Relaxed crystal structures

TaBe3 (R-3m), relaxed in r2SCAN:
{"group": "R-3m", "cell": {"a": 4.546, "c": 20.87}, "sites": [["Ta", "3a", 0, 0, 0], ["Ta", "6c", 0, 0, 0.1401], ["Be", "3b", 0, 0, 0.5], ["Be", "6c", 0, 0, 0.3345], ["Be", "18h", 0.1635, 0.8365, 0.2521]]}

TaAu3 (P4/mmm), relaxed in r2SCAN:
{"group": "P4/mmm", "cell": {"a": 2.93, "c": 8.128}, "sites": [["Ta", "1a", 0, 0, 0], ["Au", "1b", 0, 0, 0.5], ["Au", "2h", 0.5, 0.5, 0.2423]]}

TaAu3 (I4/mmm), relaxed in r2SCAN:
{"group": "I4/mmm", "cell": {"a": 4.303, "c": 7.45}, "sites": [["Ta", "2a", 0, 0, 0], ["Au", "2b", 0, 0, 0.5], ["Au", "4d", 0, 0.5, 0.25]]}

TaAu3 (Pm-3m), relaxed in r2SCAN:
{"group": "Pm-3m", "cell": {"a": 4.146}, "sites": [["Ta", "1a", 0, 0, 0], ["Au", "3c", 0, 0.5, 0.5]]}

TaGa3 (I4/mmm), relaxed in r2SCAN:
{"group": "I4/mmm", "cell": {"a": 3.789, "c": 8.668}, "sites": [["Ta", "2a", 0, 0, 0], ["Ga", "2b", 0, 0, 0.5], ["Ga", "4d", 0, 0.5, 0.25]]}

TaNb3 (Fm-3m), relaxed in r2SCAN:
{"group": "Fm-3m", "cell": {"a": 6.608}, "sites": [["Ta", "4a", 0, 0, 0], ["Nb", "4b", 0.5, 0.5, 0.5], ["Nb", "8c", 0.25, 0.25, 0.25]]}

TaBe2 (Fd-3m), relaxed in r2SCAN:
{"group": "Fd-3m", "origin": 2, "cell": {"a": 6.509}, "sites": [["Ta", "8a", 0.125, 0.125, 0.125], ["Be", "16d", 0.5, 0.5, 0.5]]}
